Relaxed structures from a DFT study of the intrinsic stacking fault on (111) in a random zinc-blende GaAs0.5P0.5 alloy

They can include metastable forms and reference structures, such as a clean host or a free molecule. Learned potentials proposed many of the starting structures, and made any amorphous part.

The alloy (36 As, 72 Ga and 36 P atoms), relaxed in r2SCAN:
144
Lattice="11.7916 -6.8079 0 0 13.6157 0 1.9653 1.1346 19.2886" pbc="T T T"
Ga 3.932 4.587 0.346
Ga 11.741 4.576 0.347
Ga 5.92 7.928 0.339
Ga 7.875 -2.337 0.351
Ga 11.711 -2.282 0.432
Ga 1.903 1.098 0.421
Ga 5.905 1.14 0.379
Ga 7.928 4.581 0.355
Ga 2.012 7.919 0.434
Ga 9.805 7.944 0.393
Ga 3.984 11.3 0.431
Ga 9.842 1.211 0.458
As 7.883 -2.286 2.793
P 11.769 -2.267 2.795
P 1.933 1.123 2.784
As 5.899 1.119 2.811
P 9.854 1.135 2.833
As 3.895 4.539 2.773
As 7.896 4.538 2.799
As 11.792 4.544 2.785
P 1.958 7.952 2.809
As 5.892 7.966 2.788
P 9.834 7.953 2.788
P 3.919 11.326 2.803
Ga 11.787 -4.534 3.546
Ga 1.904 5.705 3.549
Ga 5.856 -1.192 3.597
Ga 9.863 -1.114 3.615
Ga 3.866 2.238 3.575
Ga 11.798 2.242 3.621
Ga 5.886 5.673 3.59
Ga 9.849 5.735 3.645
Ga 3.881 9.099 3.64
Ga 2.003 12.501 3.563
Ga 7.916 2.237 3.656
Ga 7.912 9.05 3.653
As 11.765 -4.544 6.002
As 5.916 -1.165 6.048
P 9.82 -1.12 6.002
As 3.932 2.262 6.03
P 7.903 2.259 6.033
P 11.78 2.275 6.013
As 1.935 5.715 5.996
As 5.917 5.699 6.028
P 9.831 5.659 6.022
P 3.926 9.087 6.033
P 7.863 9.07 6.039
As 1.956 12.451 6.024
Ga 7.934 -2.301 6.838
Ga 11.736 -2.233 6.811
Ga 9.849 1.121 6.786
Ga 7.912 4.511 6.788
Ga 11.741 4.505 6.845
Ga 3.918 4.567 6.83
Ga 9.775 7.894 6.801
Ga 1.955 8.016 6.814
Ga 1.953 1.116 6.89
Ga 5.96 1.153 6.85
Ga 5.888 8.007 6.852
Ga 3.927 11.295 6.887
P 7.855 -2.271 9.229
P 5.888 1.114 9.228
As 9.827 1.121 9.244
As 7.865 4.541 9.239
P 11.811 4.532 9.247
As 9.827 7.927 9.241
P 5.883 7.993 9.246
As 11.779 -2.281 9.262
P 1.98 1.086 9.262
As 3.936 4.549 9.275
As 1.977 7.981 9.272
P 3.925 11.352 9.265
Ga 11.851 -4.586 10.043
Ga 5.893 -1.141 9.966
Ga 3.93 2.212 10.005
Ga 7.808 2.237 10.031
Ga 7.824 9.106 10.011
Ga 9.774 -1.173 10.1
Ga 11.785 2.322 10.109
Ga 9.883 5.632 10.057
Ga 1.951 5.687 10.12
Ga 5.914 5.761 10.076
Ga 3.973 9.131 10.085
Ga 1.963 12.458 10.057
As 5.881 -1.15 12.414
As 3.91 2.282 12.442
P 5.889 5.713 12.45
As 7.844 9.078 12.448
P 1.949 12.446 12.446
As 11.807 -4.539 12.482
P 9.848 -1.121 12.466
As 7.885 2.266 12.463
P 11.817 2.259 12.482
P 1.962 5.704 12.487
As 9.847 5.659 12.498
P 3.904 9.078 12.454
Ga 3.87 -0.026 13.23
Ga 7.891 -0.042 13.245
Ga 5.896 3.462 13.216
Ga 3.927 6.827 13.205
Ga 5.834 10.178 13.244
Ga 9.819 -3.351 13.256
Ga 11.802 0.007 13.261
Ga 9.901 3.366 13.303
Ga 1.96 3.478 13.301
Ga 7.826 6.791 13.306
Ga 11.847 6.781 13.329
Ga 1.962 10.204 13.256
P 11.803 0.008 15.647
As 5.893 3.43 15.65
P 1.929 10.214 15.64
As 9.847 -3.408 15.696
As 3.869 -0.008 15.667
As 7.894 0.002 15.677
P 1.934 3.41 15.675
P 9.871 3.413 15.665
As 3.92 6.815 15.651
P 7.881 6.802 15.681
P 11.797 6.786 15.704
As 5.886 10.189 15.679
Ga 5.882 1.128 16.449
Ga 9.898 1.175 16.44
Ga 7.925 4.553 16.414
Ga 1.919 7.983 16.428
Ga 7.86 -2.272 16.537
Ga 11.837 -2.225 16.496
Ga 1.893 1.176 16.503
Ga 3.862 4.516 16.457
Ga 11.804 4.535 16.472
Ga 5.938 7.897 16.514
Ga 9.843 7.887 16.476
Ga 3.865 11.298 16.46
As 7.897 4.568 18.847
P 13.71 -5.654 18.882
P 7.875 -2.298 18.895
P 11.79 -2.295 18.874
As 5.88 1.114 18.889
As 9.868 1.129 18.879
As 3.89 4.537 18.89
P 11.8 4.554 18.856
P 9.844 7.95 18.858
As 1.96 7.956 18.886
P 5.92 7.958 18.883
As 3.926 11.342 18.892

The alloy (36 As, 72 Ga and 36 P atoms), relaxed in r2SCAN:
144
Lattice="11.7916 -6.8079 0 0 13.6157 0 -1.9653 1.1346 19.288" pbc="T T T"
Ga 7.874 -2.336 0.347
Ga 3.93 4.589 0.347
Ga 7.929 4.582 0.348
Ga 5.917 7.927 0.346
Ga 11.711 -2.284 0.437
Ga 1.899 1.098 0.424
Ga 5.906 1.144 0.377
Ga 11.735 4.576 0.358
Ga 2.008 7.918 0.432
Ga 9.805 7.941 0.39
Ga 3.98 11.299 0.427
Ga 9.839 1.213 0.457
P 9.841 -5.669 2.784
As 7.888 -2.288 2.786
P 1.928 1.124 2.788
As 5.905 1.124 2.807
P 9.857 1.14 2.832
P -0.019 4.54 2.801
As 3.895 4.542 2.774
As 7.904 4.538 2.791
P 1.955 7.953 2.807
As 5.892 7.961 2.797
P 3.914 11.325 2.796
As -0.004 11.354 2.801
Ga 7.926 -4.572 3.64
Ga 5.855 -1.193 3.573
Ga 2.003 -1.114 3.569
Ga 9.867 -1.107 3.608
Ga 3.865 2.238 3.563
Ga -0.012 2.273 3.559
Ga 1.905 5.711 3.556
Ga 5.896 5.658 3.59
Ga 0.009 9.048 3.632
Ga 3.873 9.099 3.639
Ga 7.923 2.246 3.657
Ga 9.842 5.737 3.665
P 7.886 -4.554 6.02
As 5.917 -1.166 6.016
P 9.824 -1.11 5.993
As -0.041 2.266 6.021
As 3.934 2.26 6.013
P 7.912 2.272 6.036
As 1.934 5.725 6.005
As 5.932 5.676 6.029
P -0.01 9.08 6.028
P 3.915 9.088 6.031
As 1.956 12.453 6.03
P 9.817 5.664 6.051
Ga 7.935 -2.303 6.782
Ga 5.97 1.149 6.805
Ga 9.842 1.124 6.8
Ga -0.059 4.585 6.816
Ga 3.917 4.562 6.817
Ga 5.899 8.003 6.776
Ga -0.06 11.316 6.843
Ga 1.953 1.128 6.882
Ga 7.917 4.502 6.866
Ga 9.773 7.888 6.867
Ga 1.951 8.017 6.861
Ga 3.941 11.301 6.877
As 7.871 -2.288 9.242
P 9.834 7.888 9.247
As 5.901 7.951 9.224
P -0.017 11.351 9.237
P 1.939 1.108 9.25
As 5.898 1.131 9.256
As 9.842 1.153 9.263
As 0.002 4.548 9.265
P 7.898 4.53 9.26
As 3.92 4.551 9.258
P 1.952 7.993 9.251
P 3.907 11.344 9.255
Ga -0.017 2.213 10.005
Ga 3.868 2.239 10.029
Ga 5.957 5.646 10.032
Ga 7.925 9.032 10.047
Ga 3.892 9.103 10.02
Ga 1.942 12.468 9.977
Ga 5.853 -1.177 10.077
Ga 9.818 -1.13 10.133
Ga 7.866 2.316 10.111
Ga 9.831 5.653 10.066
Ga 1.971 5.764 10.087
Ga 0.037 9.132 10.072
As -0.028 2.284 12.442
P -0.029 9.08 12.446
As 1.942 12.463 12.422
As 7.878 -4.539 12.485
P 5.922 -1.126 12.45
P 9.822 -1.106 12.495
As 3.952 2.266 12.461
P 7.892 2.257 12.483
P 9.813 5.641 12.453
P 1.951 5.714 12.457
As 5.918 5.663 12.481
As 3.912 9.075 12.454
Ga 3.964 -0.046 13.236
Ga 1.962 3.46 13.216
Ga -0.006 6.831 13.21
Ga 1.9 10.175 13.246
Ga -0.061 13.593 13.238
Ga 5.889 -3.351 13.254
Ga 9.82 -3.331 13.31
Ga 7.871 0.005 13.26
Ga 5.971 3.369 13.291
Ga 9.826 3.397 13.258
Ga 3.897 6.787 13.304
Ga 7.916 6.78 13.328
P 7.875 0.006 15.646
As 1.965 3.43 15.649
P 9.794 3.405 15.641
As 5.921 -3.406 15.695
P 9.799 -3.399 15.681
As 3.967 0 15.671
P 5.945 3.415 15.657
As -0.009 6.817 15.655
P 3.954 6.801 15.678
P 7.869 6.786 15.703
As 1.957 10.189 15.681
As -0.057 13.609 15.673
Ga 1.957 1.129 16.45
Ga 5.969 1.177 16.434
Ga 9.78 1.174 16.43
Ga 3.998 4.553 16.411
Ga 7.909 -2.225 16.498
Ga -0.065 4.516 16.459
Ga 7.876 4.535 16.469
Ga 2.01 7.897 16.515
Ga 5.914 7.888 16.475
Ga 9.756 7.982 16.505
Ga -0.065 11.298 16.463
Ga 3.932 11.343 16.537
As 3.963 4.57 18.844
P 7.858 -2.296 18.876
As 1.948 1.115 18.891
As 5.935 1.131 18.873
As 9.816 1.146 18.887
As -0.043 4.536 18.892
P 7.868 4.554 18.852
P 1.986 7.959 18.883
P 5.91 7.952 18.857
P 9.777 7.958 18.883
As -0.013 11.342 18.894
P 3.941 11.317 18.895

The alloy (36 As, 72 Ga and 36 P atoms), relaxed in r2SCAN:
144
Lattice="11.7916 -6.8079 0 0 13.6157 0 0 -2.2693 19.2882" pbc="T T T"
Ga 3.93 4.589 0.341
Ga 5.916 7.924 0.342
Ga 9.804 -5.675 0.387
Ga 3.982 -2.323 0.43
Ga 7.877 -2.338 0.351
Ga 11.713 -2.281 0.434
Ga 1.902 1.097 0.422
Ga 5.906 1.141 0.377
Ga 7.925 4.58 0.357
Ga 11.739 4.57 0.352
Ga 2.009 7.914 0.44
Ga 9.843 1.209 0.454
P 9.836 -5.664 2.777
P 3.916 -2.296 2.8
As 7.889 -2.285 2.792
P 11.773 -2.26 2.799
P 1.932 1.127 2.784
As 5.903 1.125 2.808
P 9.86 1.136 2.827
As 3.894 4.549 2.768
As 7.895 4.539 2.803
P 1.956 7.949 2.819
As 5.888 7.961 2.792
As 0 11.346 2.793
Ga 11.78 -4.528 3.539
Ga 7.913 -4.572 3.638
Ga 5.853 -1.192 3.577
Ga 2.003 -1.114 3.56
Ga 9.868 -1.106 3.619
Ga 3.868 2.251 3.56
Ga 1.909 5.706 3.57
Ga 5.882 5.667 3.604
Ga 9.85 5.739 3.644
Ga 0.006 9.041 3.638
Ga 7.93 2.235 3.654
Ga 3.877 9.094 3.65
P 7.868 -4.555 6.019
As 11.752 -4.536 5.993
As 1.955 -1.161 6.018
As 5.917 -1.165 6.021
P 9.827 -1.109 6.009
As 3.937 2.28 6.01
P 7.922 2.254 6.03
P 11.777 2.261 6.035
As 1.94 5.713 6.026
As 5.91 5.688 6.047
P 9.831 5.667 6.021
P 3.92 9.079 6.045
Ga 9.774 -5.716 6.814
Ga 7.936 -2.309 6.783
Ga 11.732 -2.236 6.825
Ga 1.953 1.139 6.841
Ga 5.961 1.158 6.796
Ga 7.92 4.503 6.782
Ga 11.738 4.5 6.83
Ga 5.9 8.007 6.845
Ga 3.933 -2.317 6.868
Ga 9.847 1.118 6.853
Ga 3.913 4.558 6.889
Ga 1.951 8.011 6.865
P 3.909 -2.3 9.241
As 7.87 -2.283 9.241
As 5.902 1.148 9.244
As 7.876 4.526 9.228
P 5.871 7.962 9.235
P 0.008 11.295 9.223
As 9.811 -5.696 9.265
As 1.972 1.14 9.283
P 9.861 1.13 9.252
As 0.003 4.565 9.279
P 3.914 4.578 9.268
P 1.958 7.968 9.252
Ga 1.951 -1.2 10
Ga 5.842 -1.168 10.012
Ga 9.893 5.618 10.048
Ga 5.863 5.706 9.99
Ga 3.916 9.074 9.996
Ga 7.807 -4.576 10.097
Ga 11.774 -4.535 10.126
Ga 9.821 -1.082 10.115
Ga 7.927 2.233 10.053
Ga 3.947 2.35 10.094
Ga 2 5.735 10.066
Ga 0.002 9.066 10.06
As 1.938 -1.126 12.439
As 5.919 -1.139 12.45
P 11.776 2.239 12.449
P 1.935 5.679 12.442
As 5.882 5.675 12.433
As 3.911 9.061 12.434
P 7.883 -4.527 12.464
P 11.786 -4.512 12.491
P 9.851 -1.143 12.485
P 3.922 2.304 12.461
As 7.884 2.256 12.495
As 9.846 5.67 12.485
Ga 5.928 -3.444 13.245
Ga 3.929 0.05 13.214
Ga 1.959 3.427 13.2
Ga 3.87 6.768 13.24
Ga 1.902 10.188 13.241
Ga 11.787 -6.736 13.308
Ga 9.836 -3.396 13.26
Ga 7.932 -0.037 13.299
Ga 11.789 -0.004 13.255
Ga 5.863 3.389 13.3
Ga 9.882 3.377 13.334
Ga 7.855 6.859 13.253
P 9.839 -3.393 15.646
As 3.929 0.026 15.648
P 11.757 0.006 15.639
As 1.956 3.416 15.647
P 11.763 -6.8 15.68
As 5.931 -3.398 15.678
P 7.906 0.012 15.663
P 5.917 3.403 15.676
P 9.833 3.385 15.707
As 3.923 6.787 15.676
As 7.885 6.807 15.695
As 1.906 10.206 15.676
Ga 7.934 -2.226 16.44
Ga 11.747 -2.227 16.426
Ga 5.96 1.153 16.41
Ga 9.874 -5.626 16.496
Ga 3.919 -2.274 16.454
Ga 1.899 1.115 16.455
Ga 9.838 1.133 16.472
Ga 3.973 4.496 16.512
Ga 7.877 4.485 16.476
Ga 11.72 4.58 16.509
Ga 1.901 7.893 16.461
Ga 5.897 7.941 16.536
As 5.929 1.164 18.843
P 9.826 -5.701 18.874
As 3.915 -2.294 18.894
As 7.902 -2.277 18.877
As 11.786 -2.258 18.883
As 1.924 1.131 18.889
P 9.831 1.148 18.856
P 7.876 4.543 18.858
P 3.951 4.554 18.88
P 11.745 4.552 18.886
As 1.957 7.931 18.894
P 5.91 7.91 18.896

The alloy (36 As, 72 Ga and 36 P atoms), relaxed in r2SCAN:
144
Lattice="11.7916 -6.8079 0 0 13.6157 0 -1.9653 1.1346 19.288" pbc="T T T"
Ga 3.933 4.583 0.349
Ga 5.917 7.926 0.342
Ga 7.875 -2.334 0.351
Ga 11.714 -2.285 0.438
Ga 1.903 1.095 0.42
Ga 5.912 1.141 0.383
Ga 9.844 1.214 0.449
Ga 7.929 4.583 0.358
Ga 11.74 4.575 0.357
Ga 2.01 7.916 0.443
Ga 9.803 7.942 0.393
Ga 3.983 11.296 0.443
P 9.83 -5.66 2.787
As 7.883 -2.279 2.793
P 1.929 1.123 2.783
As 5.911 1.123 2.814
P 9.858 1.144 2.823
P -0.023 4.542 2.803
As 3.894 4.535 2.778
As 7.899 4.546 2.804
P 1.952 7.95 2.82
As 5.886 7.963 2.79
P 3.914 11.321 2.814
As -0.002 11.353 2.799
Ga -0.011 2.272 3.544
Ga 7.906 -4.562 3.636
Ga 5.852 -1.189 3.585
Ga 2.002 -1.112 3.568
Ga 9.864 -1.099 3.602
Ga 3.87 2.229 3.563
Ga 1.906 5.703 3.556
Ga 5.884 5.669 3.589
Ga 0.003 9.049 3.63
Ga 3.876 9.088 3.646
Ga 7.932 2.247 3.651
Ga 9.85 5.744 3.652
P 7.86 -4.537 6.005
As 5.916 -1.16 6.021
P 9.824 -1.103 5.975
As -0.037 2.264 5.988
As 3.941 2.25 6.002
P 7.924 2.273 6.017
As 1.938 5.708 5.994
As 5.919 5.69 6.015
P 9.83 5.669 6.022
P -0.016 9.08 6.014
P 3.923 9.072 6.029
As 1.954 12.452 6.017
Ga 9.765 -3.342 6.756
Ga 7.916 0.03 6.784
Ga 1.956 3.414 6.811
Ga 5.971 3.374 6.782
Ga 9.845 3.421 6.829
Ga -0.064 6.843 6.801
Ga 3.925 6.847 6.843
Ga 7.928 6.842 6.787
Ga 1.952 10.141 6.831
Ga 5.893 10.15 6.832
Ga 3.934 -0.029 6.88
Ga -0.053 13.583 6.853
As 9.801 -3.393 9.208
P 3.924 -0.047 9.249
As 7.857 0.008 9.246
As 5.925 3.391 9.23
P 9.854 3.428 9.237
P 3.923 6.834 9.226
As 7.874 6.812 9.234
P 1.96 10.205 9.215
P 5.857 10.202 9.223
P -0.005 13.579 9.235
As 1.975 3.394 9.251
As 0.003 6.84 9.258
Ga 5.854 -1.174 10.05
Ga -0.025 2.207 10.008
Ga 3.955 2.188 10.022
Ga 5.848 5.703 10.022
Ga 3.91 9.079 9.987
Ga 7.797 9.109 10.035
Ga 1.958 12.459 9.968
Ga 9.829 -1.134 10.121
Ga 7.936 2.305 10.097
Ga 2.018 5.71 10.079
Ga 9.862 5.65 10.078
Ga 0.005 9.15 10.061
P 5.927 -1.126 12.442
P -0.036 9.083 12.447
As 3.912 9.072 12.441
As 1.944 12.463 12.424
As 7.857 -4.52 12.484
P 9.828 -1.11 12.494
As -0.031 2.282 12.454
As 3.968 2.257 12.464
P 7.909 2.256 12.483
P 9.814 5.64 12.469
P 1.964 5.701 12.461
As 5.896 5.668 12.481
Ga 3.97 -0.053 13.24
Ga 1.97 3.45 13.221
Ga 0 6.827 13.202
Ga 1.9 10.172 13.241
Ga 5.875 -3.344 13.269
Ga 9.813 -3.331 13.312
Ga 7.876 0.004 13.261
Ga 5.981 3.369 13.287
Ga 9.83 3.398 13.279
Ga 3.891 6.792 13.322
Ga 7.903 6.789 13.312
Ga -0.06 13.591 13.251
P 7.874 0.007 15.647
As -0.008 6.816 15.649
As 5.912 -3.401 15.706
P 9.792 -3.398 15.683
As 3.968 -0.001 15.674
As 1.968 3.425 15.655
P 5.948 3.418 15.654
P 9.794 3.407 15.656
P 3.949 6.804 15.692
P 7.863 6.791 15.692
As 1.956 10.187 15.679
As -0.057 13.609 15.683
Ga 5.97 1.179 16.433
Ga 9.783 1.172 16.432
Ga 4 4.553 16.414
Ga 7.905 -2.223 16.502
Ga 1.959 1.126 16.458
Ga -0.066 4.515 16.455
Ga 7.874 4.542 16.471
Ga 2.005 7.897 16.522
Ga 5.912 7.89 16.478
Ga 9.751 7.982 16.505
Ga -0.061 11.297 16.47
Ga 3.925 11.345 16.545
As 3.969 4.566 18.848
P 7.86 -2.295 18.879
As 1.955 1.11 18.899
As 5.94 1.13 18.871
As 9.823 1.143 18.888
As -0.04 4.533 18.89
P 7.869 4.558 18.854
P 5.912 7.95 18.859
P 1.986 7.955 18.889
P 9.777 7.958 18.884
As -0.005 11.338 18.901
P 3.942 11.317 18.902

The alloy (36 As, 72 Ga and 36 P atoms), relaxed in r2SCAN:
144
Lattice="11.7916 -6.8079 0 0 13.6157 0 0 -2.2693 19.2883" pbc="T T T"
Ga 3.931 4.587 0.349
Ga 5.915 7.928 0.341
Ga 9.802 -5.672 0.394
Ga 3.982 -2.321 0.441
Ga 7.873 -2.332 0.351
Ga 11.713 -2.282 0.433
Ga 1.9 1.097 0.426
Ga 5.91 1.143 0.385
Ga 7.929 4.586 0.358
Ga 11.739 4.576 0.358
Ga 2.011 7.916 0.438
Ga 9.843 1.214 0.452
P 9.833 -5.662 2.787
P 3.915 -2.299 2.812
As 7.882 -2.28 2.793
P 11.771 -2.268 2.798
P 1.928 1.12 2.787
As 5.91 1.12 2.816
P 9.86 1.138 2.825
As 3.897 4.534 2.777
As 7.903 4.545 2.803
P 1.956 7.944 2.816
As 5.889 7.961 2.791
As -0.001 11.351 2.8
Ga 11.781 -4.533 3.545
Ga 7.91 -4.561 3.635
Ga 5.849 -1.192 3.59
Ga 2.004 -1.115 3.569
Ga 9.867 -1.107 3.602
Ga 3.868 2.229 3.56
Ga 7.932 2.247 3.648
Ga 1.907 5.697 3.559
Ga 5.887 5.667 3.59
Ga 0.008 9.045 3.623
Ga 3.877 9.086 3.646
Ga 9.852 5.744 3.655
P 7.865 -4.533 6.004
As 11.754 -4.537 5.99
As 1.955 -1.161 6.018
As 5.911 -1.16 6.026
P 9.828 -1.112 5.975
As 3.932 2.255 5.997
P 7.922 2.276 6.011
P 11.782 2.271 6.004
As 1.935 5.701 6
As 5.918 5.693 6.017
P 9.832 5.676 6.025
P 3.921 9.074 6.029
Ga 11.745 -6.828 6.849
Ga 5.898 -3.473 6.831
Ga 9.768 -3.349 6.78
Ga 7.923 0.027 6.767
Ga 11.726 0.037 6.797
Ga 1.953 3.409 6.832
Ga 5.962 3.371 6.775
Ga 9.852 3.419 6.809
Ga 3.919 6.848 6.842
Ga 7.925 6.85 6.788
Ga 1.95 10.145 6.835
Ga 3.93 -0.017 6.884
P 5.866 -3.427 9.219
As 9.81 -3.403 9.243
P 0.006 -0.018 9.228
As 7.87 0.004 9.222
As 5.908 3.386 9.222
P 9.867 3.425 9.21
P 3.913 6.834 9.224
As 7.872 6.824 9.234
P 1.955 10.211 9.221
P 3.916 -0.029 9.254
As 1.971 3.384 9.281
As -0.001 6.843 9.253
Ga 5.856 -1.173 9.986
Ga 1.955 -1.147 9.973
Ga 7.939 2.312 10.037
Ga 5.844 5.699 9.997
Ga 9.877 5.651 10.018
Ga 3.907 9.083 9.982
Ga 11.772 -4.609 10.087
Ga 7.802 -4.503 10.086
Ga 9.834 -1.132 10.127
Ga 3.954 2.195 10.086
Ga 2.003 5.709 10.078
Ga 0.003 9.145 10.07
As 1.939 -1.115 12.43
As 5.926 -1.141 12.441
As 5.871 5.668 12.446
As 3.907 9.065 12.434
P 7.881 -4.515 12.465
P 11.782 -4.529 12.473
P 9.861 -1.157 12.502
P 3.926 2.275 12.465
As 7.891 2.266 12.491
P 11.774 2.254 12.463
P 1.935 5.668 12.458
As 9.838 5.678 12.473
Ga 5.926 -3.441 13.249
Ga 3.934 0.034 13.233
Ga 1.959 3.406 13.193
Ga 7.847 6.864 13.248
Ga 1.902 10.199 13.245
Ga 11.783 -6.741 13.312
Ga 9.841 -3.407 13.271
Ga 7.937 -0.036 13.291
Ga 5.861 3.379 13.304
Ga 9.881 3.39 13.342
Ga 0 6.807 13.259
Ga 3.864 6.77 13.251
P 11.758 0.006 15.643
As 1.955 3.406 15.643
P 11.76 -6.804 15.683
As 5.93 -3.4 15.681
P 9.843 -3.4 15.653
As 3.933 0.015 15.663
P 7.908 0.013 15.657
P 5.915 3.396 15.68
P 9.831 3.388 15.712
As 3.92 6.785 15.685
As 7.883 6.807 15.692
As 1.907 10.209 15.68
Ga 7.937 -2.225 16.435
Ga 11.751 -2.229 16.427
Ga 5.963 1.149 16.417
Ga 9.872 -5.631 16.502
Ga 3.921 -2.28 16.469
Ga 1.9 1.109 16.457
Ga 9.839 1.135 16.472
Ga 3.97 4.49 16.513
Ga 7.874 4.487 16.477
Ga 11.72 4.58 16.514
Ga 1.9 7.896 16.467
Ga 5.896 7.94 16.538
P 9.822 -5.698 18.879
As 3.916 -2.292 18.907
As 7.903 -2.271 18.874
As 11.787 -2.256 18.884
As 1.925 1.131 18.891
As 5.932 1.166 18.85
P 9.833 1.154 18.856
P 7.875 4.55 18.859
P 3.951 4.553 18.882
P 11.742 4.557 18.89
As 1.957 7.938 18.9
P 5.907 7.915 18.897

The alloy (36 As, 72 Ga and 36 P atoms), relaxed in r2SCAN:
144
Lattice="11.7916 -6.8079 0 0 13.6157 0 1.9653 1.1346 19.2882" pbc="T T T"
Ga 3.928 4.583 0.349
Ga 5.914 7.928 0.341
Ga 7.872 -2.335 0.351
Ga 11.714 -2.285 0.437
Ga 1.9 1.094 0.421
Ga 5.908 1.139 0.382
Ga 7.927 4.585 0.363
Ga 11.738 4.576 0.358
Ga 2.01 7.915 0.439
Ga 9.801 7.943 0.389
Ga 3.98 11.294 0.438
Ga 9.842 1.214 0.456
As 7.884 -2.279 2.793
P 11.776 -2.266 2.802
P 1.932 1.121 2.784
As 5.914 1.122 2.814
P 9.862 1.145 2.83
As 3.897 4.534 2.777
As 7.902 4.55 2.808
As 11.791 4.546 2.799
P 1.957 7.948 2.815
As 5.889 7.966 2.79
P 9.833 7.956 2.783
P 3.917 11.317 2.811
Ga 11.782 -4.537 3.541
Ga 5.85 -1.19 3.588
Ga 9.869 -1.102 3.599
Ga 3.872 2.228 3.562
Ga 11.804 2.241 3.629
Ga 1.912 5.704 3.559
Ga 5.882 5.672 3.589
Ga 3.875 9.086 3.649
Ga 7.91 9.055 3.637
Ga 2.004 12.5 3.564
Ga 7.932 2.25 3.652
Ga 9.854 5.748 3.655
As 11.752 -4.547 5.985
As 5.906 -1.162 6.024
P 9.829 -1.108 5.97
As 3.937 2.251 6
P 7.921 2.277 6.017
P 11.788 2.272 6.012
As 1.943 5.712 6
As 5.91 5.695 6.015
P 9.834 5.674 6.024
P 3.915 9.069 6.034
P 7.859 9.078 6.006
As 1.952 12.445 6.012
Ga 9.767 -3.347 6.762
Ga 7.919 0.025 6.763
Ga 11.729 0.037 6.796
Ga 1.951 3.417 6.803
Ga 5.963 3.382 6.782
Ga 9.857 3.419 6.81
Ga 7.922 6.838 6.782
Ga 5.885 10.141 6.827
Ga 3.918 -0.027 6.881
Ga 11.751 6.776 6.854
Ga 3.925 6.852 6.872
Ga 1.956 10.146 6.855
As 9.809 -3.399 9.217
As 7.864 -0.001 9.217
As 1.966 3.397 9.24
As 5.91 3.403 9.23
P 9.878 3.427 9.21
As 7.869 6.808 9.227
P 11.808 6.772 9.237
P 5.844 10.186 9.214
P 3.898 -0.043 9.251
As 11.8 0.036 9.252
P 3.923 6.839 9.266
P 1.965 10.214 9.25
Ga 11.78 -4.609 10.026
Ga 5.842 -1.177 9.978
Ga 3.938 2.194 10.018
Ga 7.946 2.312 10.016
Ga 9.876 5.654 10.026
Ga 7.794 9.108 10.019
Ga 1.954 12.459 10.049
Ga 9.84 -1.13 10.11
Ga 11.805 2.335 10.077
Ga 2.006 5.7 10.089
Ga 5.854 5.708 10.067
Ga 3.904 9.086 10.053
As 5.875 -1.156 12.43
P 3.889 9.072 12.443
As 11.793 -4.541 12.478
P 9.866 -1.118 12.481
As 3.913 2.28 12.459
As 7.911 2.279 12.461
P 11.822 2.263 12.47
P 1.969 5.703 12.474
P 5.876 5.7 12.453
As 9.842 5.66 12.484
As 7.836 9.078 12.462
P 1.945 12.448 12.45
Ga 3.866 -0.029 13.244
Ga 7.9 -0.037 13.235
Ga 5.906 3.455 13.225
Ga 3.924 6.824 13.214
Ga 5.82 10.17 13.249
Ga 9.814 -3.35 13.268
Ga 11.816 0.014 13.264
Ga 9.915 3.373 13.313
Ga 1.955 3.477 13.295
Ga 7.819 6.784 13.301
Ga 11.84 6.781 13.329
Ga 1.96 10.206 13.26
P 11.812 0.012 15.649
P 1.931 10.215 15.645
As 9.848 -3.404 15.705
As 3.87 -0.008 15.679
As 7.896 0.005 15.671
P 1.932 3.412 15.671
As 5.901 3.426 15.657
P 9.881 3.419 15.672
As 3.921 6.815 15.657
P 7.88 6.799 15.678
P 11.796 6.788 15.703
As 5.881 10.186 15.684
Ga 9.903 1.177 16.437
Ga 7.93 4.554 16.42
Ga 1.923 7.985 16.436
Ga 7.857 -2.269 16.535
Ga 11.839 -2.222 16.499
Ga 5.886 1.125 16.458
Ga 1.891 1.177 16.504
Ga 3.864 4.512 16.453
Ga 11.809 4.54 16.479
Ga 5.939 7.894 16.518
Ga 9.84 7.887 16.476
Ga 3.863 11.297 16.469
P 13.705 -5.657 18.883
P 7.87 -2.298 18.895
P 11.788 -2.294 18.878
As 5.88 1.109 18.898
As 9.868 1.129 18.875
As 3.888 4.531 18.888
As 7.897 4.568 18.853
P 11.797 4.557 18.861
P 9.838 7.949 18.858
As 1.958 7.953 18.891
P 5.915 7.954 18.886
As 3.919 11.338 18.9
